Relaxed crystal structures

Cu2GeI4 (P-3m1), relaxed in r2SCAN:
{"group": "P-3m1", "cell": {"a": 4.19, "c": 14.652}, "sites": [["Ge", "1a", 0, 0, 0], ["I", "2d", "1/3", "2/3", 0.1212], ["I", "2d", "1/3", "2/3", 0.6284], ["Cu", "2d", "1/3", "2/3", 0.4521]]}

CuGeSbI3 (P-3m1), relaxed in r2SCAN:
{"group": "P-3m1", "cell": {"a": 4.187, "c": 27.164}, "sites": [["Sb", "2d", "1/3", "2/3", 0.0292], ["I", "2c", 0, 0, 0.164], ["Ge", "2d", "1/3", "2/3", 0.2295], ["I", "2d", "1/3", "2/3", 0.7051], ["I", "2d", "1/3", "2/3", 0.4307], ["Cu", "2d", "1/3", "2/3", 0.5258]]}

Cu2Ge3Te2I4 (P-3m1), relaxed in r2SCAN:
{"group": "P-3m1", "cell": {"a": 4.206, "c": 21.543}, "sites": [["Ge", "1a", 0, 0, 0], ["Te", "2d", "1/3", "2/3", 0.0807], ["Ge", "2d", "1/3", "2/3", 0.8396], ["I", "2c", 0, 0, 0.2433], ["I", "2d", "1/3", "2/3", 0.587], ["Cu", "2d", "1/3", "2/3", 0.467]]}

Cu2MgGeO4 (P2/c), relaxed in r2SCAN:
{"group": "P2/c", "cell": {"a": 5.944, "b": 6.006, "c": 5.086, "beta": 106.41}, "sites": [["Ge", "2e", 0, 0.1285, 0.25], ["Mg", "2e", 0, 0.621, 0.25], ["Cu", "2f", 0.5, 0.8918, 0.25], ["Cu", "2f", 0.5, 0.3467, 0.25], ["O", "4g", 0.1732, 0.1082, 0.6311], ["O", "4g", 0.1784, 0.6467, 0.6578]]}
